Relaxed structures from a DFT study of SiMe4 adsorbed on bare C54-TiSi2(001)

They can include metastable forms and reference structures, such as a clean host or a free molecule. Learned potentials proposed many of the starting structures, and made any amorphous part.

A slab (4 C, 12 H, 65 Si and 32 Ti atoms), relaxed in r2SCAN+rVV10 with the first 48 atoms held:
113
Lattice="12.5473 0 0 -1.763 12.492 0 0 0 27" pbc="T T F"
Si 4.962 0.254 5
Ti 2.242 0.781 5
Si 12.07 1.307 5
Si 9.447 1.816 5
Ti 6.727 2.342 5
Si 4.008 2.869 5
Si 1.384 3.377 5
Ti 11.212 3.904 5
Si 8.493 4.43 5
Si 5.869 4.939 5
Ti 3.15 5.465 5
Si 0.43 5.992 5
Si 10.354 6.5 5
Ti 7.635 7.027 5
Si 4.915 7.553 5
Si 2.292 8.062 5
Ti -0.428 8.588 5
Si 9.4 9.115 5
Si 6.776 9.623 5
Ti 4.057 10.15 5
Si 1.337 10.676 5
Si -1.286 11.184 5
Ti 8.542 11.711 5
Si 5.822 12.238 5
Ti 0 0 7.127
Si 9.828 0.527 7.127
Si 7.204 1.035 7.127
Ti 4.485 1.562 7.127
Si 1.765 2.088 7.127
Si 11.689 2.596 7.127
Ti 8.97 3.123 7.127
Si 6.25 3.65 7.127
Si 3.627 4.158 7.127
Ti 0.907 4.684 7.127
Si 10.735 5.211 7.127
Si 8.112 5.719 7.127
Ti 5.392 6.246 7.127
Si 2.673 6.773 7.127
Si 0.049 7.281 7.127
Ti 9.877 7.808 7.127
Si 7.157 8.334 7.127
Si 4.534 8.842 7.127
Ti 1.815 9.369 7.127
Si -0.905 9.896 7.127
Si 9.019 10.404 7.127
Ti 6.299 10.931 7.127
Si 3.58 11.457 7.127
Si 0.956 11.965 7.127
Ti 6.274 0.002 9.249
Ti 2.696 3.121 9.249
Si 9.866 4.213 9.238
Ti -0.877 6.247 9.245
Ti 8.083 9.369 9.245
Si 9.889 11.402 9.238
Si 3.538 0.58 9.293
Si 0.907 1.073 9.276
Si 8.062 2.051 9.276
Si 5.432 2.543 9.293
Si -0.031 3.694 9.316
Ti 7.177 4.686 9.338
Si 4.482 5.176 9.262
Si 1.854 5.665 9.292
Si 8.932 6.826 9.284
Si 6.299 7.316 9.263
Si 0.907 8.3 9.263
Si 10.823 8.79 9.284
Si 5.353 9.95 9.293
Si 2.725 10.44 9.262
Ti 0.031 10.929 9.338
Si 7.238 11.921 9.315
Ti 10.758 1.562 9.351
Ti 3.603 7.808 9.353
Si 10.233 3.129 11.327
Si 9.521 12.486 11.328
Ti 8.61 0.751 11.45
Si 7.706 3.2 11.389
Ti 5.026 3.858 11.394
Ti 9.338 5.523 11.387
Si 6.656 6.198 11.395
Si 4.142 6.284 11.397
Ti 1.447 6.981 11.389
Ti 5.76 8.634 11.389
Si 3.065 9.331 11.397
Si 0.552 9.418 11.395
Ti 10.417 10.092 11.387
Ti 2.182 11.758 11.394
Si -0.498 12.415 11.388
Si 5.852 1.185 11.469
Si 3.121 1.939 11.468
Ti 0.362 2.372 11.452
Si 2.269 4.304 11.469
Si -0.47 5.087 11.475
Si 11.242 7.443 11.457
Si 8.512 8.174 11.457
Si 7.678 10.53 11.476
Si 4.94 11.313 11.47
H 0.042 1.323 13.593
H 8.959 1.81 13.604
H 11.954 3.036 13.622
H 9.607 0.106 13.66
C 9.319 0.991 14.246
C -0.305 2.159 14.221
H 8.489 0.697 14.893
H 0.534 2.459 14.854
Si 10.782 1.593 15.276
H 9.877 3.866 15.659
H 9.932 11.829 15.733
C 11.361 0.177 16.348
C 10.215 3.047 16.301
H 11.023 3.431 16.928
H 12.198 0.476 16.983
H 9.384 2.775 16.956
H 8.798 12.307 16.997

A slab (4 C, 12 H, 65 Si and 32 Ti atoms), relaxed in r2SCAN+rVV10 with the first 48 atoms held:
113
Lattice="12.5473 0 0 -1.763 12.492 0 0 0 27" pbc="T T F"
Si 4.962 0.254 5
Ti 2.242 0.781 5
Si 12.07 1.307 5
Si 9.447 1.816 5
Ti 6.727 2.342 5
Si 4.008 2.869 5
Si 1.384 3.377 5
Ti 11.212 3.904 5
Si 8.493 4.43 5
Si 5.869 4.939 5
Ti 3.15 5.465 5
Si 0.43 5.992 5
Si 10.354 6.5 5
Ti 7.635 7.027 5
Si 4.915 7.553 5
Si 2.292 8.062 5
Ti -0.428 8.588 5
Si 9.4 9.115 5
Si 6.776 9.623 5
Ti 4.057 10.15 5
Si 1.337 10.676 5
Si -1.286 11.184 5
Ti 8.542 11.711 5
Si 5.822 12.238 5
Ti 0 0 7.127
Si 9.828 0.527 7.127
Si 7.204 1.035 7.127
Ti 4.485 1.562 7.127
Si 1.765 2.088 7.127
Si 11.689 2.596 7.127
Ti 8.97 3.123 7.127
Si 6.25 3.65 7.127
Si 3.627 4.158 7.127
Ti 0.907 4.684 7.127
Si 10.735 5.211 7.127
Si 8.112 5.719 7.127
Ti 5.392 6.246 7.127
Si 2.673 6.773 7.127
Si 0.049 7.281 7.127
Ti 9.877 7.808 7.127
Si 7.157 8.334 7.127
Si 4.534 8.842 7.127
Ti 1.815 9.369 7.127
Si -0.905 9.896 7.127
Si 9.019 10.404 7.127
Ti 6.299 10.931 7.127
Si 3.58 11.457 7.127
Si 0.956 11.965 7.127
Ti 2.699 3.123 9.247
Ti -0.878 6.244 9.244
Ti 8.091 9.369 9.243
Ti 4.51 12.49 9.247
Si 3.538 0.578 9.29
Si 0.909 1.071 9.262
Ti 10.758 1.564 9.344
Si 8.072 2.049 9.258
Si 5.429 2.543 9.289
Si -0.043 3.701 9.291
Si 9.875 4.207 9.281
Ti 7.178 4.684 9.346
Si 4.487 5.178 9.261
Si 1.853 5.665 9.287
Si 8.941 6.811 9.319
Si 6.304 7.319 9.253
Ti 3.603 7.807 9.349
Si 0.907 8.305 9.26
Si 10.822 8.791 9.291
Si 5.356 9.947 9.293
Si 2.723 10.44 9.261
Ti 0.027 10.931 9.347
Si 9.875 11.424 9.264
Si 7.245 11.911 9.289
Si 11.29 0.05 11.395
Ti 8.601 0.728 11.39
Ti 0.362 2.386 11.395
Si 7.676 3.136 11.379
Si 10.207 3.057 11.392
Ti 5.017 3.853 11.382
Si -0.412 5.057 11.448
Si 6.643 6.207 11.363
Si 4.129 6.283 11.399
Ti 1.467 6.989 11.383
Si 11.278 7.45 11.446
Ti 5.761 8.633 11.394
Si 3.081 9.336 11.394
Si 0.566 9.416 11.394
Ti 10.414 10.103 11.392
Ti 2.18 11.761 11.39
Si -0.507 12.45 11.394
Si 5.856 1.169 11.474
Si 3.099 1.945 11.472
Si 2.267 4.302 11.469
Ti 9.364 5.521 11.48
Si 8.497 8.206 11.461
Si 7.668 10.562 11.46
Si 4.928 11.307 11.47
H 8.35 5.024 13.586
H 9.61 6.364 13.569
C 9.137 5.55 14.146
H 9.912 4.833 14.422
H 7.229 8.217 14.436
H 6.146 6.825 14.579
C 6.897 7.419 15.108
Si 8.341 6.364 15.654
H 9.991 8.204 15.796
H 6.411 7.884 15.969
H 7.018 4.369 16.309
C 9.638 7.426 16.478
C 7.753 5.011 16.801
H 10.504 6.836 16.785
H 8.58 4.378 17.129
H 9.241 7.922 17.367
H 7.281 5.429 17.694

A slab (4 C, 12 H, 65 Si and 32 Ti atoms), relaxed in r2SCAN+rVV10 with the first 48 atoms held:
113
Lattice="12.5473 0 0 -1.763 12.492 0 0 0 27" pbc="T T F"
Si 4.962 0.254 5
Ti 2.242 0.781 5
Si 12.07 1.307 5
Si 9.447 1.816 5
Ti 6.727 2.342 5
Si 4.008 2.869 5
Si 1.384 3.377 5
Ti 11.212 3.904 5
Si 8.493 4.43 5
Si 5.869 4.939 5
Ti 3.15 5.465 5
Si 0.43 5.992 5
Si 10.354 6.5 5
Ti 7.635 7.027 5
Si 4.915 7.553 5
Si 2.292 8.062 5
Ti -0.428 8.588 5
Si 9.4 9.115 5
Si 6.776 9.623 5
Ti 4.057 10.15 5
Si 1.337 10.676 5
Si -1.286 11.184 5
Ti 8.542 11.711 5
Si 5.822 12.238 5
Ti 0 0 7.127
Si 9.828 0.527 7.127
Si 7.204 1.035 7.127
Ti 4.485 1.562 7.127
Si 1.765 2.088 7.127
Si 11.689 2.596 7.127
Ti 8.97 3.123 7.127
Si 6.25 3.65 7.127
Si 3.627 4.158 7.127
Ti 0.907 4.684 7.127
Si 10.735 5.211 7.127
Si 8.112 5.719 7.127
Ti 5.392 6.246 7.127
Si 2.673 6.773 7.127
Si 0.049 7.281 7.127
Ti 9.877 7.808 7.127
Si 7.157 8.334 7.127
Si 4.534 8.842 7.127
Ti 1.815 9.369 7.127
Si -0.905 9.896 7.127
Si 9.019 10.404 7.127
Ti 6.299 10.931 7.127
Si 3.58 11.457 7.127
Si 0.956 11.965 7.127
Ti 6.274 0.002 9.249
Ti 2.696 3.121 9.249
Si 9.866 4.212 9.238
Ti -0.877 6.247 9.245
Ti 8.083 9.368 9.245
Si 9.888 11.402 9.238
Si 3.538 0.58 9.292
Si 0.908 1.072 9.276
Si 8.062 2.051 9.276
Si 5.432 2.543 9.293
Si -0.031 3.695 9.315
Ti 7.176 4.686 9.338
Si 4.481 5.175 9.262
Si 1.854 5.665 9.292
Si 8.931 6.826 9.284
Si 6.299 7.316 9.263
Si 0.907 8.299 9.263
Si 10.822 8.789 9.284
Si 5.353 9.95 9.293
Si 2.725 10.439 9.262
Ti 0.03 10.929 9.338
Si 7.238 11.921 9.316
Ti 10.758 1.562 9.351
Ti 3.603 7.808 9.353
Si 10.233 3.129 11.328
Si 9.521 12.486 11.327
Ti 0.36 2.372 11.45
Si 7.706 3.2 11.389
Ti 5.025 3.857 11.394
Ti 9.337 5.523 11.387
Si 6.655 6.197 11.395
Si 4.141 6.284 11.397
Ti 1.446 6.981 11.389
Ti 5.76 8.634 11.389
Si 3.065 9.331 11.397
Si 0.551 9.417 11.395
Ti 10.417 10.092 11.387
Ti 2.181 11.757 11.394
Si -0.499 12.415 11.389
Ti 8.609 0.751 11.452
Si 5.849 1.184 11.469
Si 3.119 1.938 11.469
Si 2.268 4.303 11.469
Si -0.471 5.086 11.476
Si 11.241 7.442 11.457
Si 8.513 8.172 11.456
Si 7.677 10.528 11.476
Si 4.938 11.312 11.469
H 9.549 0.092 13.611
H 0.03 1.333 13.58
H 8.947 1.816 13.622
H 11.897 3.023 13.678
C 9.286 0.964 14.23
C 12.209 2.134 14.243
H 8.45 0.666 14.868
H 0.494 2.428 14.886
Si 10.775 1.467 15.275
H 9.928 11.671 15.484
H 9.879 3.69 15.901
C 9.613 12.445 16.189
C 10.232 2.813 16.45
H 12.229 0.185 16.831
H 8.827 12.02 16.817
H 9.417 2.474 17.093
H 11.054 3.135 17.093

A slab (4 C, 12 H, 65 Si and 32 Ti atoms), relaxed in rev-vdW-DF2 with the first 48 atoms held:
113
Lattice="12.6175 0 0 -1.7729 12.5619 0 0 0 27.1512" pbc="T T F"
Si 4.99 0.255 5.028
Ti 2.255 0.785 5.028
Si 12.138 1.314 5.028
Si 9.5 1.826 5.028
Ti 6.765 2.355 5.028
Si 4.03 2.885 5.028
Si 1.392 3.396 5.028
Ti 11.275 3.926 5.028
Si 8.541 4.455 5.028
Si 5.902 4.967 5.028
Ti 3.168 5.496 5.028
Si 0.432 6.026 5.028
Si 10.412 6.536 5.028
Ti 7.678 7.066 5.028
Si 4.942 7.595 5.028
Si 2.305 8.107 5.028
Ti -0.43 8.636 5.028
Si 9.453 9.166 5.028
Si 6.814 9.677 5.028
Ti 4.08 10.207 5.028
Si 1.344 10.736 5.028
Si -1.293 11.247 5.028
Ti 8.59 11.777 5.028
Si 5.855 12.306 5.028
Ti 0 0 7.167
Si 9.883 0.53 7.167
Si 7.244 1.041 7.167
Ti 4.51 1.571 7.167
Si 1.775 2.1 7.167
Si 11.755 2.611 7.167
Ti 9.02 3.141 7.167
Si 6.285 3.67 7.167
Si 3.647 4.181 7.167
Ti 0.912 4.71 7.167
Si 10.795 5.24 7.167
Si 8.157 5.751 7.167
Ti 5.422 6.281 7.167
Si 2.688 6.811 7.167
Si 0.049 7.322 7.167
Ti 9.932 7.852 7.167
Si 7.197 8.381 7.167
Si 4.559 8.892 7.167
Ti 1.825 9.421 7.167
Si -0.91 9.951 7.167
Si 9.069 10.462 7.167
Ti 6.334 10.992 7.167
Si 3.6 11.521 7.167
Si 0.961 12.032 7.167
Ti 6.309 0.002 9.301
Si 3.564 0.581 9.341
Si 0.909 1.071 9.33
Si 8.111 2.069 9.33
Si 5.456 2.56 9.342
Ti 2.711 3.138 9.302
Si 9.916 4.232 9.29
Si 4.51 5.21 9.315
Si 1.858 5.7 9.342
Ti -0.881 6.281 9.297
Si 8.988 6.862 9.334
Si 6.33 7.351 9.316
Si 0.917 8.351 9.316
Si 10.877 8.84 9.334
Ti 8.129 9.421 9.297
Si 5.389 10.002 9.342
Si 2.737 10.492 9.315
Si 9.949 11.471 9.29
Ti 10.819 1.57 9.395
Si -0.024 3.713 9.365
Ti 7.216 4.713 9.382
Ti 3.624 7.851 9.398
Ti 0.031 10.989 9.382
Si 7.271 11.989 9.365
Si 11.345 0.009 11.391
Si 10.293 3.132 11.39
Ti 5.044 3.885 11.447
Ti 9.396 5.548 11.441
Ti 1.448 7.027 11.443
Ti 5.799 8.675 11.443
Ti 10.469 10.154 11.441
Ti 2.204 11.817 11.447
Ti 8.652 0.763 11.5
Si 5.868 1.203 11.531
Si 3.152 1.937 11.531
Ti 0.368 2.378 11.5
Si 7.739 3.238 11.457
Si 2.263 4.337 11.532
Si -0.459 5.107 11.54
Si 6.699 6.213 11.461
Si 4.157 6.337 11.464
Si 11.291 7.491 11.521
Si 8.574 8.211 11.521
Si 3.091 9.366 11.464
Si 0.549 9.489 11.461
Si 7.705 10.596 11.54
Si 4.985 11.367 11.532
Si -0.492 12.465 11.457
H 0.03 1.315 13.646
H 8.986 1.818 13.634
H 9.644 0.1 13.688
H 12.012 3.043 13.669
C 9.348 0.989 14.28
C 12.293 2.159 14.277
H 8.51 0.691 14.929
H 0.515 2.458 14.924
Si 10.813 1.597 15.323
H 9.902 3.885 15.681
H 9.946 11.888 15.796
C 10.233 3.065 16.338
C 11.378 0.174 16.411
H 9.387 2.795 16.988
H 11.039 3.454 16.978
H 12.214 0.475 17.06
H 8.789 12.376 17.055

A slab (4 C, 12 H, 65 Si and 32 Ti atoms), relaxed in vdW-DF2 with the first 48 atoms held:
113
Lattice="12.8861 0 0 -1.8106 12.8293 0 0 0 27.729" pbc="T T F"
Si 5.096 0.261 5.135
Ti 2.303 0.802 5.135
Si 12.396 1.342 5.135
Si 9.702 1.865 5.135
Ti 6.909 2.405 5.135
Si 4.116 2.946 5.135
Si 1.421 3.468 5.135
Ti 11.515 4.009 5.135
Si 8.722 4.55 5.135
Si 6.028 5.072 5.135
Ti 3.235 5.613 5.135
Si 0.442 6.154 5.135
Si 10.634 6.676 5.135
Ti 7.841 7.217 5.135
Si 5.048 7.757 5.135
Si 2.354 8.28 5.135
Ti -0.44 8.82 5.135
Si 9.654 9.361 5.135
Si 6.959 9.883 5.135
Ti 4.166 10.424 5.135
Si 1.373 10.964 5.135
Si -1.321 11.486 5.135
Ti 8.773 12.027 5.135
Si 5.979 12.568 5.135
Ti 0 0 7.319
Si 10.093 0.541 7.319
Si 7.399 1.063 7.319
Ti 4.606 1.604 7.319
Si 1.813 2.144 7.319
Si 12.005 2.666 7.319
Ti 9.212 3.207 7.319
Si 6.419 3.749 7.319
Si 3.725 4.27 7.319
Ti 0.931 4.811 7.319
Si 11.025 5.352 7.319
Si 8.331 5.873 7.319
Ti 5.538 6.415 7.319
Si 2.745 6.956 7.319
Si 0.05 7.478 7.319
Ti 10.144 8.019 7.319
Si 7.35 8.559 7.319
Si 4.656 9.081 7.319
Ti 1.864 9.622 7.319
Si -0.929 10.163 7.319
Si 9.262 10.685 7.319
Ti 6.469 11.226 7.319
Si 3.677 11.766 7.319
Si 0.982 12.288 7.319
Si 4.673 5.301 9.433
Si 2.726 10.736 9.432
Si 3.613 0.631 9.477
Si 0.926 1.012 9.545
Ti 11.05 1.604 9.509
Si 8.288 2.191 9.548
Si 5.599 2.576 9.476
Si 0.13 3.708 9.503
Si 10.015 4.322 9.452
Si 1.757 5.906 9.489
Si 9.119 7.029 9.514
Si 6.48 7.441 9.533
Ti 3.702 8.018 9.536
Si 0.923 8.597 9.532
Si 11.168 9.008 9.512
Si 5.645 10.131 9.488
Si 10.268 11.714 9.452
Si 7.277 12.328 9.507
Ti 2.776 3.239 9.58
Ti 7.334 4.832 9.577
Ti 11.971 6.376 9.583
Ti 8.316 9.659 9.581
Ti 0.066 11.205 9.576
Ti 4.626 12.797 9.578
Si 11.36 3.698 11.337
Si 8.945 12.358 11.347
Si 3.446 5.956 11.445
Si 3.948 10.073 11.442
Ti 5.139 3.932 11.571
Ti 9.617 5.673 11.613
Ti 1.196 7.15 11.637
Ti 6.206 8.893 11.636
Ti 10.672 10.365 11.611
Ti 2.263 12.103 11.571
Ti 8.562 0.811 11.678
Si 5.846 1.448 11.716
Si 3.372 1.757 11.718
Ti 0.651 2.392 11.671
Si 8.14 3.43 11.69
Si -0.746 12.607 11.692
Si 6.154 6.316 11.756
Si 11.38 7.886 11.752
Si 8.904 8.153 11.755
Si 1.228 9.727 11.754
Si 2.636 3.869 12.52
Si -0.814 5.759 12.544
Si 8.217 10.287 12.538
Si 4.764 12.159 12.511
H 9.366 1.651 13.837
H 12.311 2.456 13.854
H 9.799 0.055 14.54
H -0.067 0.927 14.62
C 9.51 1.083 14.772
C 12.482 1.948 14.817
H 10.18 4.292 15.115
H 8.547 1.059 15.29
H 0.394 2.482 15.338
Si 10.847 1.978 15.792
C 10.312 3.771 16.068
H 9.363 3.824 16.611
H 11.057 4.327 16.645
H 11.382 0.038 17.282
C 11.082 1.078 17.439
H 10.156 1.073 18.022
H 11.854 1.559 18.046

A slab (4 C, 12 H, 65 Si and 32 Ti atoms), relaxed in optB88-vdW with the first 48 atoms held:
113
Lattice="12.6778 0 0 -1.7814 12.6219 0 0 0 27.2808" pbc="T T F"
Si 5.014 0.257 5.052
Ti 2.265 0.789 5.052
Si 12.195 1.321 5.052
Si 9.545 1.835 5.052
Ti 6.797 2.366 5.052
Si 4.05 2.899 5.052
Si 1.398 3.412 5.052
Ti 11.329 3.945 5.052
Si 8.581 4.476 5.052
Si 5.93 4.99 5.052
Ti 3.183 5.522 5.052
Si 0.434 6.054 5.052
Si 10.462 6.568 5.052
Ti 7.714 7.1 5.052
Si 4.966 7.632 5.052
Si 2.316 8.146 5.052
Ti -0.433 8.677 5.052
Si 9.498 9.21 5.052
Si 6.847 9.723 5.052
Ti 4.099 10.256 5.052
Si 1.351 10.787 5.052
Si -1.299 11.3 5.052
Ti 8.631 11.833 5.052
Si 5.883 12.365 5.052
Ti 0 0 7.201
Si 9.93 0.532 7.201
Si 7.279 1.046 7.201
Ti 4.532 1.578 7.201
Si 1.783 2.11 7.201
Si 11.811 2.623 7.201
Ti 9.063 3.156 7.201
Si 6.315 3.688 7.201
Si 3.665 4.201 7.201
Ti 0.916 4.733 7.201
Si 10.847 5.265 7.201
Si 8.196 5.779 7.201
Ti 5.448 6.311 7.201
Si 2.701 6.843 7.201
Si 0.049 7.357 7.201
Ti 9.98 7.889 7.201
Si 7.231 8.421 7.201
Si 4.581 8.934 7.201
Ti 1.834 9.466 7.201
Si -0.914 9.999 7.201
Si 9.113 10.512 7.201
Ti 6.364 11.045 7.201
Si 3.617 11.576 7.201
Si 0.966 12.089 7.201
Ti 6.34 0.004 9.336
Ti 2.724 3.151 9.336
Si 9.96 4.248 9.33
Ti -0.885 6.313 9.333
Ti 8.167 9.464 9.333
Si 10.001 11.528 9.33
Si 3.58 0.592 9.377
Si 0.91 1.08 9.37
Ti 10.871 1.577 9.439
Si 8.155 2.075 9.37
Si 5.485 2.563 9.377
Si -0.02 3.738 9.412
Ti 7.251 4.736 9.438
Si 4.537 5.236 9.354
Si 1.867 5.719 9.385
Si 9.029 6.902 9.368
Si 6.356 7.39 9.357
Ti 3.641 7.888 9.445
Si 0.927 8.387 9.357
Si 10.931 8.875 9.368
Si 5.415 10.058 9.385
Si 2.746 10.541 9.354
Ti 0.032 11.04 9.436
Si 7.303 12.039 9.409
Si 10.364 3.171 11.442
Si 9.596 12.605 11.442
Ti 8.695 0.757 11.53
Ti 0.373 2.397 11.535
Si 7.812 3.228 11.506
Ti 5.096 3.902 11.473
Ti 9.422 5.576 11.467
Si 4.167 6.335 11.515
Si 6.702 6.272 11.515
Ti 1.459 7.046 11.477
Ti 5.824 8.731 11.477
Si 3.117 9.442 11.515
Si 0.581 9.506 11.515
Ti 10.539 10.2 11.468
Ti 2.189 11.876 11.473
Si -0.529 12.545 11.503
Si 5.88 1.197 11.588
Si 3.188 1.96 11.588
Si 2.308 4.306 11.611
Si -0.498 5.191 11.623
Si 11.331 7.531 11.572
Si 8.629 8.247 11.572
Si 7.781 10.588 11.623
Si 4.977 11.473 11.612
H 0.04 1.333 13.723
H 9.085 1.798 13.729
H 9.728 0.092 13.823
H 12.087 3.049 13.751
C 9.443 0.991 14.396
C -0.303 2.172 14.357
H 8.605 0.714 15.05
H 0.544 2.473 14.988
Si 10.909 1.616 15.423
H 9.997 3.904 15.756
H 10.048 11.981 15.915
C 10.333 3.097 16.422
C 11.491 0.211 16.522
H 11.141 3.496 17.048
H 9.494 2.837 17.081
H 12.33 0.521 17.158
H 8.905 12.475 17.177

The free adsorbate (4 C, 12 H and 1 Si atoms), relaxed in optB88-vdW:
17
pbc="F F F"
Si 0 0 0
C -0.858 -1.319 1.031
H -1.877 -1.508 0.669
H -0.93 -1.018 2.084
H -0.311 -2.271 0.995
C -0.973 1.606 0.102
H -1.042 1.965 1.137
H -0.499 2.398 -0.493
H -1.997 1.477 -0.273
C 1.74 0.278 0.659
H 1.722 0.607 1.706
H 2.267 1.046 0.079
H 2.336 -0.642 0.61
C 0.091 -0.565 -1.792
H -0.911 -0.733 -2.208
H 0.651 -1.504 -1.885
H 0.59 0.184 -2.421

A slab (64 Si and 32 Ti atoms), relaxed in vdW-DF2 with the first 48 atoms held:
96
Lattice="12.8861 0 0 -1.8106 12.8293 0 0 0 27.729" pbc="T T F"
Si 5.096 0.261 5.135
Ti 2.303 0.802 5.135
Si 12.396 1.342 5.135
Si 9.702 1.865 5.135
Ti 6.909 2.405 5.135
Si 4.116 2.946 5.135
Si 1.421 3.468 5.135
Ti 11.515 4.009 5.135
Si 8.722 4.55 5.135
Si 6.028 5.072 5.135
Ti 3.235 5.613 5.135
Si 0.442 6.154 5.135
Si 10.634 6.676 5.135
Ti 7.841 7.217 5.135
Si 5.048 7.757 5.135
Si 2.354 8.28 5.135
Ti -0.44 8.82 5.135
Si 9.654 9.361 5.135
Si 6.959 9.883 5.135
Ti 4.166 10.424 5.135
Si 1.373 10.964 5.135
Si -1.321 11.486 5.135
Ti 8.773 12.027 5.135
Si 5.979 12.568 5.135
Ti 0 0 7.319
Si 10.093 0.541 7.319
Si 7.399 1.063 7.319
Ti 4.606 1.604 7.319
Si 1.813 2.144 7.319
Si 12.005 2.666 7.319
Ti 9.212 3.207 7.319
Si 6.419 3.749 7.319
Si 3.725 4.27 7.319
Ti 0.931 4.811 7.319
Si 11.025 5.352 7.319
Si 8.331 5.873 7.319
Ti 5.538 6.415 7.319
Si 2.745 6.956 7.319
Si 0.05 7.478 7.319
Ti 10.144 8.019 7.319
Si 7.35 8.559 7.319
Si 4.656 9.081 7.319
Ti 1.864 9.622 7.319
Si -0.929 10.163 7.319
Si 9.262 10.685 7.319
Ti 6.469 11.226 7.319
Si 3.677 11.766 7.319
Si 0.982 12.288 7.319
Si 4.683 5.297 9.437
Si 2.718 10.738 9.438
Si 3.61 0.629 9.481
Si 0.924 1.015 9.538
Ti 11.049 1.603 9.51
Si 8.288 2.193 9.538
Si 5.601 2.577 9.481
Si 0.107 3.714 9.495
Si 10.032 4.317 9.457
Si 1.762 5.908 9.488
Si 9.122 7.031 9.511
Si 6.478 7.44 9.532
Ti 3.702 8.018 9.531
Si 0.925 8.597 9.533
Si 11.164 9.005 9.509
Si 5.639 10.13 9.488
Si 10.255 11.719 9.457
Si 7.295 12.323 9.495
Ti 2.77 3.24 9.577
Ti 7.348 4.823 9.588
Ti 11.973 6.381 9.582
Ti 8.314 9.655 9.581
Ti 0.053 11.214 9.588
Ti 4.632 12.796 9.577
Si 11.317 3.654 11.393
Si 3.465 5.97 11.444
Si 3.936 10.066 11.445
Si 8.973 12.383 11.393
Ti 8.55 0.778 11.636
Ti 0.664 2.43 11.637
Ti 5.145 3.935 11.576
Ti 9.611 5.671 11.61
Ti 1.202 7.149 11.636
Ti 6.199 8.889 11.635
Ti 10.676 10.364 11.609
Ti 2.256 12.101 11.579
Si 5.843 1.45 11.718
Si 3.372 1.757 11.718
Si 8.208 3.389 11.714
Si 6.215 6.304 11.746
Si 1.168 9.736 11.746
Si -0.815 12.648 11.714
Si 11.378 7.878 11.75
Si 8.904 8.157 11.754
Si 2.647 3.879 12.51
Si -0.804 5.741 12.519
Si 8.207 10.296 12.52
Si 4.755 12.157 12.51
